Relaxed structures from a DFT study of an O vacancy holding one H in amorphous In-Ga-Zn oxide (In:Ga:Zn = 1:3:2)

They can include metastable forms and reference structures, such as a clean host or a free molecule. Learned potentials proposed many of the starting structures, and made any amorphous part.

A periodic cell (Ga36HIn12O95Zn24, charge -1), relaxed in HSE06:
168
Lattice="12.8426 0 0 0 12.8426 0 0 0 12.8426" pbc="T T T"
In 2.28 3.097 0.133
O 8.359 11.781 0.072
O 4.042 8.609 0.275
Ga 5.994 2.839 0.367
Zn 10.179 7.726 0.396
Ga 10.141 12.184 0.382
O 7.127 1.368 0.467
In 3.506 6.499 0.467
O 6.399 9.808 0.482
In 8.919 2.607 0.644
Zn 12.074 2.942 0.56
Zn 0.169 5.753 0.576
O 7.333 4.065 0.703
O 10.459 3.956 0.847
O 0.844 11.957 0.827
O 2.312 1.189 1.047
O 1.603 6.952 1.075
O 4.391 2.955 1.217
Zn 0.539 8.416 1.282
O 9.729 9.352 1.332
In 4.496 10.434 1.319
Ga 7.1 12.539 1.281
O 0.789 4.077 1.413
In 7.364 6.059 1.371
O 11.399 6.572 1.393
Zn 7.818 9.447 1.79
O 5.307 12.418 1.82
O 11.929 1.609 1.93
Zn 4.073 1.115 1.956
Zn 0.749 0.867 2.087
O 10.716 11.982 2.081
Ga 10.56 5.155 2.259
O 4.146 5.752 2.291
O 7.055 7.752 2.448
O 12.621 9.74 2.424
Ga 1.115 11.018 2.431
O 2.718 10.214 2.485
Ga 10.823 10.152 2.513
O 9.109 1.706 2.581
O 7.716 11.466 2.66
O 8.831 5.431 2.815
Zn 4.935 4.024 2.898
Ga 10.734 0.855 3.088
O 6.261 2.598 3.281
Zn 0.734 4.603 3.298
O 5.193 9.711 3.321
O 1.137 12.472 3.549
O 3.414 1.669 3.706
O 11.538 4.684 3.799
Ga 3.242 6.153 3.811
Zn 6.012 11.42 3.757
Ga 7.981 2.216 3.934
O 1.435 6.404 3.868
Zn 5.926 7.801 3.963
O 10.116 9.989 4.175
H 11.946 1.539 4.293
O 6.282 5.424 4.284
Zn 8.883 11.574 4.307
Ga 8.111 5.242 4.54
In 3.426 9.704 4.453
Ga 2.534 0.221 4.617
O 3.694 4.473 4.596
O 10.193 0.089 4.654
Zn 12.27 3.025 4.738
O 4.411 12.308 4.669
In 5.3 1.382 4.752
O 3.96 7.572 4.759
O 11.832 7.585 4.944
Ga 2.165 3.346 5.048
O 8.673 3.53 5.018
Ga 0.814 7.651 5.095
O 1.443 9.395 5.118
O 7.365 1.01 5.171
Zn 11.036 5.859 5.341
O 7.239 11.198 5.319
Ga 10.867 9.02 5.5
O 9.149 6.348 5.606
O 6.862 8.19 5.699
O 2.035 1.56 5.816
Ga 5.378 4.667 5.76
O 2.397 11.675 5.941
O 5.105 2.866 6.176
O 4.594 10.057 6.231
Zn 11.101 0.351 6.342
Ga 6.427 9.852 6.271
Ga 0.824 10.802 6.446
Ga 8.348 7.628 6.646
O 12.014 9.883 6.645
O 12.013 2.295 6.707
O 1.481 7.008 6.696
Zn 3.456 7.216 6.7
Ga 4.127 11.801 6.705
O 6.987 4.793 6.843
Zn 8.12 3.217 6.892
O 1.772 3.793 6.916
O 11.979 5.149 6.884
O 9.619 8.931 6.867
O 5.389 0.271 6.996
In 7.572 12.637 6.957
O 4.477 5.612 7.082
O 12.756 12.393 7.093
Ga 1.02 2.071 7.255
O 9.586 12.342 7.325
Ga 5.407 1.952 7.753
Ga 11.363 3.672 7.793
Ga 0.575 5.864 7.834
O 7.032 10.579 7.839
Zn 10.251 10.635 7.751
O 7.247 1.833 8.073
O 9.571 3.645 8.117
Zn 3.265 4.394 8.116
O 1.28 10.158 8.217
O 7.586 7.506 8.344
O 3.848 8.261 8.272
In 6.291 5.853 8.415
Zn 12.579 8.948 8.375
O 3.729 11.551 8.523
Ga 3.02 9.863 8.663
O 4.27 2.869 8.844
O 12.435 7.143 8.903
O 1.121 1.428 8.954
O 1.861 5.359 9.066
In 0.1 12.308 9.153
O 11.524 10.41 9.331
O 12.196 3.801 9.38
In 7.122 9.289 9.407
Ga 9.11 4.173 9.805
O 4.75 5.842 9.762
O 11.569 0.955 9.955
Ga 4.21 7.633 9.986
Zn 7.285 1.481 10.05
O 7.483 5.11 10.074
O 8.612 0.037 10.242
O 5.477 0.719 10.154
Ga 0.033 2.337 10.196
O 10.069 5.644 10.353
O 3.575 9.703 10.409
Ga 4.385 2.144 10.527
Ga 11.642 6.575 10.472
O 8.857 9.927 10.479
In 4.551 11.673 10.493
O 5.936 8.101 10.649
O 6.392 10.86 10.635
Ga 9.982 1.131 10.768
O 8.878 2.656 10.821
Ga 1.835 5.737 10.829
Ga 10.637 9.763 10.819
Zn 8.48 6.504 11.036
O 1.046 12.103 11.027
O 2.805 7.279 11.134
Ga 7.989 11.439 11.163
Zn 5.727 5.11 11.266
O 2.942 1.629 11.446
O 5.607 3.188 11.439
O 10.944 8.067 11.379
O 0.126 5.842 11.479
O 0.418 2.562 11.945
Zn 2.521 9.117 11.902
O 2.893 4.82 12.06
O 11.137 11.104 12.06
Ga 0.141 11.054 12.249
Ga 2.27 0.08 12.335
O 0.719 9.363 12.393
O 3.645 11.69 12.404
Ga 5.835 8.293 12.496
O 10.193 1.075 12.607
O 8.358 7.175 12.732
O 5.656 6.4 12.784

A periodic cell (Ga36HIn12O95Zn24, charge +1), relaxed in r2SCAN:
168
Lattice="12.8426 0 0 0 12.8426 0 0 0 12.8426" pbc="T T T"
O 8.332 11.764 0.039
In 2.182 3.049 0.139
Ga 5.949 2.815 0.33
Zn 10.074 7.81 0.321
O 3.99 8.525 0.306
O 7.101 1.359 0.365
Zn 0.054 5.677 0.365
In 3.424 6.412 0.426
O 6.34 9.829 0.43
Ga 10.107 12.153 0.396
In 8.888 2.623 0.575
Zn 12.016 2.82 0.641
O 7.274 4.047 0.732
O 10.449 3.947 0.88
O 1.49 6.81 1.047
O 0.779 11.916 0.992
O 2.282 1.165 1.16
O 4.374 2.957 1.231
O 11.394 6.689 1.24
O 0.683 4.078 1.306
In 7.296 6.072 1.306
O 9.691 9.412 1.305
In 4.468 10.415 1.323
Ga 7.132 12.586 1.293
Zn 0.314 8.217 1.386
Zn 7.769 9.504 1.755
O 5.34 12.464 1.893
Zn 4.087 1.129 1.979
O 10.732 11.993 2.088
Zn 0.722 0.79 2.195
Ga 10.518 5.295 2.162
O 11.981 1.747 2.336
O 4.131 5.736 2.269
O 6.944 7.799 2.317
O 8.962 1.563 2.528
O 12.578 9.663 2.553
Ga 10.782 10.147 2.551
O 2.743 10.217 2.559
Ga 1.095 10.93 2.578
O 7.751 11.46 2.648
O 8.805 5.602 2.731
Zn 5.057 4.092 2.851
Zn 0.66 5.064 3.014
Ga 10.597 0.817 3.157
O 6.236 2.564 3.332
O 5.273 9.745 3.32
O 11.555 4.932 3.643
Zn 6.013 11.486 3.699
O 1.153 12.428 3.702
O 3.416 1.692 3.796
Ga 3.282 6.209 3.807
O 1.504 6.628 3.819
Ga 8.01 2.328 3.912
Zn 5.991 7.827 3.945
Zn 12.017 3.008 4.197
O 0.973 3.568 4.237
O 6.281 5.467 4.243
O 9.996 9.872 4.176
Zn 8.874 11.508 4.344
H 10.711 2.215 4.487
Ga 8.137 5.371 4.477
In 3.542 9.704 4.479
O 3.713 4.515 4.588
Ga 2.584 0.183 4.724
O 4.413 12.325 4.683
O 10.318 12.716 4.684
Ga 2.573 3.043 4.809
O 4.063 7.582 4.781
In 5.421 1.332 4.864
O 8.729 3.685 4.887
O 11.858 7.612 5.053
Ga 0.833 7.76 5.123
O 1.569 9.467 5.18
Zn 11.091 5.837 5.35
O 7.198 11.451 5.336
O 7.513 1.364 5.448
Ga 10.884 9.089 5.549
O 9.196 6.401 5.601
O 7.001 8.321 5.611
Ga 5.385 4.67 5.738
O 2.131 1.638 6.008
O 2.446 11.785 6.143
O 4.937 2.883 6.183
Ga 6.546 9.967 6.225
O 4.703 10.087 6.276
Zn 10.982 0.327 6.431
Ga 0.895 10.812 6.467
Ga 8.408 7.686 6.64
O 12.117 9.94 6.566
O 1.535 7.013 6.671
Zn 3.502 7.281 6.695
O 11.969 2.091 6.759
Zn 8.139 3.149 6.768
O 6.981 4.724 6.793
Ga 4.181 11.781 6.844
O 12.075 5.051 6.873
O 5.385 0.326 7.025
O 9.695 8.952 6.981
O 4.515 5.663 7.068
O 12.822 12.441 7.1
In 7.571 12.8 7.111
Ga 0.769 1.326 7.199
O 9.546 12.395 7.466
Ga 5.336 2.035 7.798
Ga 11.416 3.545 7.757
Ga 0.509 6.006 7.81
O 7.283 10.572 7.817
O 9.581 3.582 8.024
Zn 9.683 10.611 8.067
O 7.148 1.95 8.211
O 7.585 7.529 8.315
O 3.778 8.281 8.318
Zn 12.416 9.042 8.289
O 1.211 10.241 8.325
In 6.369 5.844 8.374
Zn 3.571 4.689 8.494
O 3.784 11.48 8.627
Ga 2.932 9.861 8.793
O 4.139 2.885 8.889
O 1.776 5.212 8.935
O 12.397 7.238 8.852
O 1.096 1.247 9.011
O 11.446 10.455 9.303
In 0.052 12.126 9.287
O 12.063 3.65 9.443
In 7.042 9.272 9.407
Ga 9.157 4.131 9.72
O 4.736 5.816 9.721
O 11.517 0.81 9.995
O 7.473 5.051 10.032
Ga 4.166 7.644 10.023
O 5.391 0.684 10.182
Zn 7.155 1.641 10.21
Ga 12.821 2.198 10.214
O 10.016 5.687 10.216
O 8.489 0.168 10.265
O 8.88 10.086 10.254
Ga 11.562 6.63 10.387
Ga 4.285 2.092 10.549
O 3.492 9.657 10.534
O 6.358 10.841 10.609
In 4.498 11.65 10.625
Ga 1.769 5.646 10.733
O 5.896 8.056 10.657
Ga 9.951 1.142 10.798
Ga 10.613 9.807 10.817
O 8.927 2.728 10.911
Zn 8.447 6.478 10.982
O 2.72 7.197 11.087
Ga 7.934 11.508 11.11
Zn 5.756 5.059 11.23
O 1.046 11.99 11.174
O 0.048 5.805 11.313
O 10.849 8.09 11.316
O 5.636 3.12 11.366
O 2.889 1.571 11.526
O 0.328 2.378 12
O 2.837 4.72 11.952
Zn 2.408 8.995 11.995
O 11.123 11.083 12.091
Ga 2.212 0.037 12.448
Ga 0.115 10.973 12.409
Ga 5.801 8.247 12.531
O 0.629 9.258 12.543
O 3.628 11.685 12.541
O 8.258 7.234 12.638
O 10.231 1.073 12.664
O 5.588 6.326 12.729

A periodic cell (Ga36HIn12O95Zn24, charge +1), relaxed in HSE06:
168
Lattice="12.8426 0 0 0 12.8426 0 0 0 12.8426" pbc="T T T"
O 8.313 11.759 0.031
In 2.169 3.055 0.122
Ga 5.953 2.821 0.336
Zn 10.09 7.814 0.328
O 3.971 8.528 0.303
O 7.101 1.365 0.403
Zn 0.064 5.693 0.364
In 3.423 6.416 0.439
O 6.318 9.811 0.438
Ga 10.084 12.149 0.398
In 8.88 2.619 0.608
Zn 12.02 2.83 0.657
O 7.276 4.053 0.734
O 10.439 3.936 0.888
O 1.498 6.834 1.034
O 0.778 11.911 1.003
O 2.273 1.172 1.125
O 4.378 2.949 1.231
O 11.392 6.675 1.244
O 0.687 4.09 1.302
In 7.31 6.078 1.3
O 9.695 9.414 1.312
In 4.454 10.414 1.319
Ga 7.102 12.569 1.279
Zn 0.33 8.243 1.372
Zn 7.765 9.49 1.749
O 5.316 12.448 1.876
Zn 4.07 1.13 1.97
O 10.714 11.994 2.085
Zn 0.729 0.777 2.183
Ga 10.512 5.289 2.161
O 11.989 1.737 2.341
O 4.118 5.735 2.274
O 6.965 7.782 2.334
O 8.975 1.592 2.546
O 12.582 9.673 2.552
O 2.743 10.213 2.561
Ga 10.788 10.153 2.55
Ga 1.101 10.933 2.581
O 7.731 11.466 2.639
O 8.799 5.581 2.734
Zn 5.032 4.082 2.853
Zn 0.647 5.066 3.025
Ga 10.596 0.821 3.155
O 6.229 2.57 3.337
O 5.258 9.736 3.311
O 11.542 4.936 3.644
Zn 6 11.47 3.7
O 1.171 12.429 3.697
O 3.4 1.694 3.792
Ga 3.279 6.201 3.815
O 1.508 6.63 3.821
Ga 7.997 2.324 3.92
Zn 5.997 7.814 3.95
Zn 12.012 3.015 4.186
O 0.969 3.576 4.241
O 10.018 9.881 4.178
O 6.282 5.468 4.272
Zn 8.87 11.503 4.327
H 10.711 2.206 4.51
Ga 8.136 5.364 4.476
In 3.54 9.675 4.467
O 3.707 4.508 4.593
Ga 2.584 0.187 4.731
O 4.416 12.351 4.685
O 10.308 12.721 4.675
Ga 2.561 3.042 4.803
O 4.057 7.574 4.781
In 5.409 1.344 4.851
O 8.699 3.675 4.907
O 11.865 7.618 5.062
Ga 0.839 7.76 5.128
O 1.585 9.463 5.191
O 7.197 11.424 5.328
O 7.484 1.324 5.412
Zn 11.091 5.849 5.358
O 9.184 6.392 5.609
O 7 8.321 5.615
Ga 10.895 9.096 5.552
Ga 5.385 4.669 5.75
O 2.117 1.644 6.003
O 4.939 2.878 6.175
Ga 6.533 9.958 6.225
O 2.444 11.802 6.154
O 4.693 10.097 6.251
Zn 10.972 0.324 6.426
Ga 0.906 10.813 6.479
Ga 8.409 7.692 6.635
O 12.138 9.928 6.566
O 1.533 7.003 6.669
Zn 3.497 7.268 6.703
O 11.965 2.082 6.776
Zn 8.151 3.169 6.791
O 6.959 4.708 6.83
Ga 4.182 11.783 6.838
O 12.08 5.052 6.881
O 5.387 0.32 7.031
O 9.695 8.957 6.971
O 4.514 5.657 7.076
O 12.819 12.433 7.109
In 7.562 12.787 7.066
Ga 0.763 1.316 7.197
O 9.522 12.385 7.446
Ga 5.349 2.034 7.778
Ga 11.427 3.545 7.761
Ga 0.513 6.003 7.815
O 7.258 10.56 7.815
O 9.597 3.593 8.037
Zn 9.674 10.613 8.073
O 7.157 1.929 8.184
O 7.575 7.534 8.305
O 3.782 8.289 8.313
Zn 12.432 9.051 8.299
O 1.225 10.249 8.33
In 6.377 5.849 8.384
Zn 3.58 4.676 8.504
O 3.808 11.473 8.625
Ga 2.943 9.868 8.791
O 4.172 2.873 8.89
O 1.788 5.22 8.941
O 12.404 7.239 8.851
O 1.086 1.236 9.008
O 11.456 10.463 9.311
In 0.044 12.137 9.29
O 12.096 3.646 9.433
In 7.043 9.269 9.401
Ga 9.163 4.136 9.726
O 4.75 5.823 9.716
O 11.521 0.814 10.015
O 7.486 5.066 10.035
Ga 4.168 7.644 10.009
O 5.412 0.678 10.226
Zn 7.184 1.606 10.169
Ga 12.828 2.195 10.215
O 10.037 5.678 10.22
O 8.887 10.08 10.238
O 8.517 0.15 10.271
Ga 11.57 6.639 10.385
O 3.493 9.662 10.528
Ga 4.311 2.092 10.554
O 5.889 8.07 10.649
O 6.369 10.829 10.607
In 4.519 11.64 10.617
Ga 1.771 5.657 10.735
Ga 9.956 1.147 10.812
Ga 10.618 9.815 10.817
O 8.924 2.719 10.887
Zn 8.478 6.471 10.99
O 2.729 7.2 11.071
Ga 7.943 11.497 11.1
Zn 5.762 5.071 11.233
O 1.028 12.013 11.18
O 0.055 5.825 11.312
O 10.846 8.097 11.306
O 5.618 3.141 11.387
O 2.889 1.593 11.504
O 0.324 2.394 11.998
O 2.819 4.741 11.974
Zn 2.397 8.987 11.974
O 11.115 11.087 12.096
Ga 2.227 0.054 12.413
Ga 0.109 10.995 12.416
Ga 5.764 8.255 12.517
O 0.624 9.284 12.531
O 3.631 11.693 12.515
O 10.201 1.069 12.674
O 5.588 6.345 12.735
O 8.292 7.203 12.652

A periodic cell (Ga36HIn12O95Zn24, charge +1), relaxed in r2SCAN:
168
Lattice="12.8426 0 0 0 12.8426 0 0 0 12.8426" pbc="T T T"
O 8.339 11.713 0.019
In 2.209 3.08 0.205
O 4.069 8.498 0.237
Ga 5.961 2.789 0.33
Zn 12.05 3.307 0.284
O 7.083 1.301 0.363
In 3.526 6.383 0.389
Zn 10.07 7.794 0.376
O 6.377 9.824 0.426
Ga 10.116 12.091 0.368
Zn 0.084 6.052 0.53
In 8.88 2.534 0.561
O 7.306 4.011 0.667
O 0.742 12.036 0.826
O 10.415 3.849 0.927
O 1.659 6.988 1.006
O 2.255 1.196 1.191
O 4.401 2.944 1.248
In 4.44 10.378 1.249
Ga 7.09 12.505 1.247
O 0.652 4.25 1.322
In 7.299 6.026 1.323
O 11.222 6.557 1.29
O 9.716 9.422 1.337
Zn 1.072 8.62 1.639
Zn 7.781 9.479 1.769
O 5.303 12.416 1.866
Zn 4.081 1.118 1.997
O 10.776 11.994 2.065
Ga 10.449 5.175 2.235
O 4.188 5.735 2.249
O 6.958 7.772 2.328
O 2.557 10.087 2.394
Ga 1.083 11.214 2.446
O 9.016 1.566 2.53
Ga 10.866 10.122 2.545
Zn 0.901 1.4 2.583
O 12.676 9.828 2.58
O 7.732 11.441 2.638
O 8.727 5.455 2.776
Zn 5.081 4.055 2.885
H 1.727 2.826 3.006
Ga 10.598 0.723 3.099
O 11.983 1.874 3.124
Zn 0.55 5.01 3.17
O 5.179 9.733 3.229
O 6.312 2.542 3.354
O 1.245 12.57 3.643
O 1.492 6.713 3.715
Zn 5.968 11.451 3.667
O 11.445 4.835 3.752
Ga 3.253 6.165 3.756
O 3.594 1.655 3.86
Ga 8.062 2.265 3.949
Zn 5.965 7.717 3.93
O 10.08 9.995 4.193
O 6.278 5.419 4.256
Zn 8.832 11.522 4.336
In 3.491 9.651 4.396
O 3.725 4.469 4.508
Ga 2.403 3.088 4.564
Ga 8.121 5.255 4.556
O 10.116 0.08 4.714
Zn 12.111 3.097 4.659
O 4.042 7.541 4.74
O 4.402 12.233 4.717
Ga 2.641 0.204 4.752
In 5.446 1.314 4.897
O 8.849 3.591 4.939
O 0.913 4.106 4.886
O 11.852 7.643 5.013
Ga 0.834 7.744 5.114
O 1.589 9.456 5.216
O 7.153 11.425 5.311
Zn 11.053 5.897 5.369
O 7.515 1.341 5.503
O 9.162 6.391 5.589
O 6.98 8.315 5.555
Ga 10.892 9.114 5.554
Ga 5.344 4.623 5.731
O 1.988 1.677 5.825
O 4.981 2.86 6.232
Ga 6.484 9.938 6.188
O 4.638 10.015 6.232
O 2.392 11.865 6.206
Zn 10.916 0.232 6.431
O 11.879 2.208 6.527
Ga 0.899 10.806 6.46
Ga 8.377 7.69 6.599
O 12.127 9.933 6.594
O 7.006 4.712 6.738
O 1.509 7.001 6.672
Zn 3.491 7.249 6.664
Zn 8.088 3.072 6.801
Ga 4.168 11.73 6.802
O 9.67 8.953 6.948
O 5.357 0.297 7.024
O 11.937 5.152 6.953
O 12.735 12.481 7.044
Ga 0.696 1.363 7.065
O 4.502 5.631 7.059
In 7.528 12.743 7.137
O 9.508 12.338 7.493
Ga 11.341 3.586 7.729
Ga 5.303 1.99 7.838
Ga 0.499 5.986 7.824
O 7.202 10.553 7.785
O 9.531 3.531 8.059
Zn 9.687 10.562 8.105
O 7.116 1.904 8.254
In 6.384 5.808 8.341
O 7.554 7.524 8.267
O 3.775 8.233 8.295
Zn 12.456 9.019 8.313
O 1.221 10.254 8.312
Zn 3.548 4.663 8.491
O 3.821 11.426 8.596
Ga 2.947 9.826 8.759
O 1.041 1.3 8.872
O 4.098 2.855 8.91
O 12.443 7.23 8.924
O 1.751 5.181 8.964
In 0.045 12.138 9.232
O 11.454 10.428 9.302
O 12.046 3.657 9.386
In 7.006 9.257 9.373
O 4.762 5.77 9.701
Ga 9.152 4.109 9.755
O 11.523 0.828 9.97
O 7.492 5.053 10.026
Ga 4.189 7.594 9.996
Ga 12.834 2.218 10.14
O 5.343 0.657 10.184
Zn 7.119 1.609 10.244
O 8.88 10.064 10.196
O 8.477 0.152 10.266
O 10.034 5.646 10.282
Ga 11.582 6.602 10.442
O 3.518 9.623 10.496
Ga 4.243 2.067 10.572
O 5.921 8.017 10.632
O 6.346 10.822 10.602
In 4.468 11.623 10.615
Ga 9.953 1.112 10.793
Ga 1.744 5.615 10.771
Ga 10.605 9.765 10.805
O 8.943 2.702 10.942
Zn 8.466 6.471 11.017
O 2.738 7.155 11.049
Ga 7.931 11.475 11.088
O 1.057 11.997 11.07
Zn 5.794 5.011 11.205
O 10.829 8.06 11.347
O 5.643 3.069 11.357
O 0.045 5.795 11.433
O 2.842 1.574 11.556
O 0.364 2.524 11.912
Zn 2.443 8.941 11.935
O 2.861 4.704 11.965
O 11.132 11.036 12.065
Ga 0.145 10.961 12.309
Ga 2.147 0.043 12.489
Ga 5.907 8.22 12.511
O 3.581 11.679 12.527
O 8.204 7.277 12.647
O 0.722 9.29 12.573
O 10.235 1.008 12.652
O 5.645 6.284 12.7

A periodic cell (Ga36HIn12O95Zn24, charge +1), relaxed in HSE06:
168
Lattice="12.8426 0 0 0 12.8426 0 0 0 12.8426" pbc="T T T"
O 8.32 11.713 0.015
In 2.196 3.08 0.182
O 4.034 8.511 0.235
Ga 5.967 2.798 0.332
Zn 12.05 3.301 0.299
O 7.088 1.313 0.397
In 3.517 6.391 0.406
Zn 10.101 7.792 0.391
O 6.352 9.804 0.428
Ga 10.093 12.093 0.367
Zn 0.098 6.047 0.527
In 8.872 2.538 0.588
O 7.304 4.022 0.675
O 0.756 12.039 0.821
O 10.408 3.841 0.934
O 1.658 7.002 1.008
O 2.249 1.21 1.166
O 4.406 2.94 1.242
In 4.425 10.386 1.248
Ga 7.07 12.501 1.244
O 0.65 4.244 1.319
In 7.313 6.041 1.313
O 11.239 6.541 1.304
O 9.716 9.418 1.346
Zn 1.077 8.65 1.609
Zn 7.77 9.46 1.762
O 5.287 12.413 1.848
Zn 4.067 1.125 1.99
O 10.752 11.999 2.06
Ga 10.45 5.169 2.238
O 4.178 5.733 2.254
O 6.96 7.758 2.349
O 2.546 10.086 2.387
Ga 1.085 11.221 2.441
O 9.021 1.589 2.55
Ga 10.862 10.131 2.542
Zn 0.913 1.402 2.585
O 12.67 9.849 2.563
O 7.714 11.445 2.631
O 8.728 5.455 2.774
Zn 5.048 4.04 2.881
H 1.74 2.843 2.989
Ga 10.59 0.723 3.101
O 11.985 1.855 3.125
Zn 0.541 4.997 3.178
O 5.147 9.747 3.213
O 6.304 2.557 3.368
O 1.272 12.573 3.63
O 1.495 6.69 3.731
Zn 5.956 11.442 3.666
O 11.435 4.825 3.76
Ga 3.252 6.154 3.764
O 3.587 1.663 3.858
Ga 8.048 2.27 3.957
Zn 5.981 7.659 3.957
O 10.095 9.995 4.193
O 6.284 5.441 4.295
Zn 8.829 11.512 4.322
In 3.486 9.617 4.385
O 3.727 4.465 4.513
Ga 8.127 5.262 4.547
Ga 2.406 3.082 4.572
O 10.116 0.07 4.709
Zn 12.111 3.082 4.655
O 4.038 7.53 4.741
O 4.424 12.278 4.731
Ga 2.65 0.208 4.752
In 5.439 1.335 4.896
O 8.82 3.595 4.949
O 0.913 4.083 4.883
O 11.855 7.644 5.021
Ga 0.835 7.733 5.116
O 1.597 9.441 5.213
O 7.154 11.41 5.307
Zn 11.051 5.902 5.377
O 7.499 1.328 5.489
O 9.152 6.387 5.602
O 6.983 8.316 5.565
Ga 10.9 9.116 5.554
Ga 5.349 4.626 5.749
O 1.987 1.668 5.829
O 4.979 2.86 6.233
Ga 6.475 9.935 6.185
O 4.634 10.029 6.203
O 2.399 11.854 6.189
Zn 10.911 0.221 6.429
O 11.883 2.2 6.533
Ga 0.911 10.799 6.462
Ga 8.38 7.697 6.604
O 12.142 9.925 6.588
O 1.504 6.992 6.672
Zn 3.482 7.234 6.672
Zn 8.095 3.082 6.814
O 6.986 4.697 6.781
Ga 4.174 11.737 6.791
O 9.674 8.956 6.942
O 5.366 0.294 7.039
O 11.947 5.148 6.956
O 12.736 12.471 7.048
Ga 0.693 1.352 7.063
O 4.5 5.627 7.069
In 7.521 12.733 7.104
O 9.489 12.332 7.482
Ga 11.353 3.584 7.728
Ga 5.316 1.99 7.828
Ga 0.502 5.982 7.83
O 7.183 10.543 7.782
O 9.547 3.535 8.063
Zn 9.685 10.564 8.109
O 7.122 1.89 8.242
O 7.546 7.53 8.264
O 3.777 8.244 8.288
Zn 12.467 9.029 8.317
O 1.232 10.26 8.308
In 6.392 5.815 8.356
Zn 3.556 4.648 8.501
O 3.834 11.429 8.587
Ga 2.957 9.837 8.751
O 1.031 1.286 8.867
O 4.12 2.841 8.916
O 12.444 7.232 8.918
O 1.762 5.191 8.97
In 0.041 12.145 9.231
O 11.461 10.434 9.309
O 12.076 3.646 9.37
In 7.008 9.259 9.37
O 4.774 5.777 9.697
Ga 9.156 4.112 9.753
O 11.525 0.827 9.986
O 7.506 5.066 10.032
Ga 4.185 7.594 9.978
Ga 12.838 2.21 10.138
O 5.36 0.65 10.23
Zn 7.139 1.586 10.22
O 8.883 10.062 10.19
O 8.498 0.141 10.28
O 10.058 5.636 10.271
Ga 11.59 6.612 10.437
O 3.516 9.635 10.484
Ga 4.262 2.063 10.581
O 5.904 8.036 10.622
O 6.353 10.816 10.597
In 4.481 11.616 10.606
Ga 9.956 1.119 10.805
Ga 1.747 5.627 10.772
Ga 10.606 9.771 10.806
O 8.943 2.7 10.925
Zn 8.506 6.457 11.03
O 2.743 7.161 11.033
Ga 7.934 11.469 11.083
O 1.038 12.011 11.069
Zn 5.8 5.025 11.211
O 10.83 8.067 11.337
O 5.63 3.087 11.372
O 0.053 5.816 11.427
O 2.841 1.583 11.54
O 0.359 2.53 11.906
Zn 2.428 8.942 11.906
O 2.842 4.727 11.99
O 11.121 11.041 12.07
Ga 0.134 10.982 12.311
Ga 2.154 0.048 12.473
Ga 5.843 8.235 12.492
O 3.581 11.681 12.506
O 0.715 9.313 12.554
O 10.21 1.01 12.661
O 5.639 6.313 12.704
O 8.263 7.231 12.67
